Relaxed point defects in Na2ZrN2 (P-3m1)

Each is one defect in a periodic cell, named by the atoms that it adds and removes. Nearby atoms may have rearranged, and its site needn't be the most stable one. Unless it was free, the lattice is the bulk crystal's, which may come from another functional.

One N vacancy (N23Na24Zr12, net moment 0.6 μB), relaxed in r2SCAN:
59
Lattice="6.6791 0 -9.0455 -3.3395 5.7842 -9.0455 0 0 27.1364" pbc="T T T"
Na 3.339 3.855 -11.607
N 1.712 4.842 -10.195
Zr 5.024 2.825 -9.058
Zr 3.34 5.573 -8.903
N 5.01 0.968 -7.917
N -0.005 3.856 -7.91
N 3.34 3.852 -7.841
Na 3.345 1.916 -6.479
Na -1.662 4.831 -6.479
Na 1.619 4.811 -6.444
Na 4.873 0.883 -2.664
Na 1.681 0.976 -2.575
Na -0.016 3.859 -2.575
Na 3.339 3.857 -2.562
N 0 1.928 -1.159
N 3.384 1.953 -1.153
N -1.714 4.847 -1.153
N 1.656 4.831 -1.157
Zr 0.05 0.046 -0.013
Zr 3.375 0.022 -0.012
Zr 1.604 2.912 -0.013
Zr 4.826 2.997 0.142
N 1.666 0.962 1.128
N 5.039 0.982 1.103
N 0.003 3.854 1.128
N 3.335 3.858 1.204
Na 0 1.928 2.585
Na 3.3 1.89 2.603
Na -1.617 4.805 2.603
Na 1.657 4.821 2.566
Na 1.808 0.887 6.382
Na -0.002 4.015 6.382
Na 5.003 0.979 6.469
Na 3.341 3.857 6.484
N 3.3 1.953 7.896
N -1.672 4.773 7.896
N 1.669 4.769 7.893
Zr 3.303 0.02 9.033
Zr 6.628 0.043 9.03
Zr 0.001 5.743 9.033
Zr 1.853 2.999 9.188
N 1.64 0.981 10.149
N 0.001 3.822 10.149
N 5.012 0.96 10.181
N 3.343 3.859 10.25
Na 0 1.928 11.577
Na 3.373 1.889 11.647
Na -1.652 4.869 11.647
Na 1.656 4.874 11.649
Na 5.015 0.949 15.516
Na 1.661 0.951 15.514
Na 0.016 3.855 15.514
N 0 1.928 16.939
N 3.337 1.91 16.933
N -1.653 4.827 16.933
Zr 1.658 2.826 18.075
Zr -1.607 2.915 18.075
N 1.672 0.968 19.226
Na 0 1.928 20.653
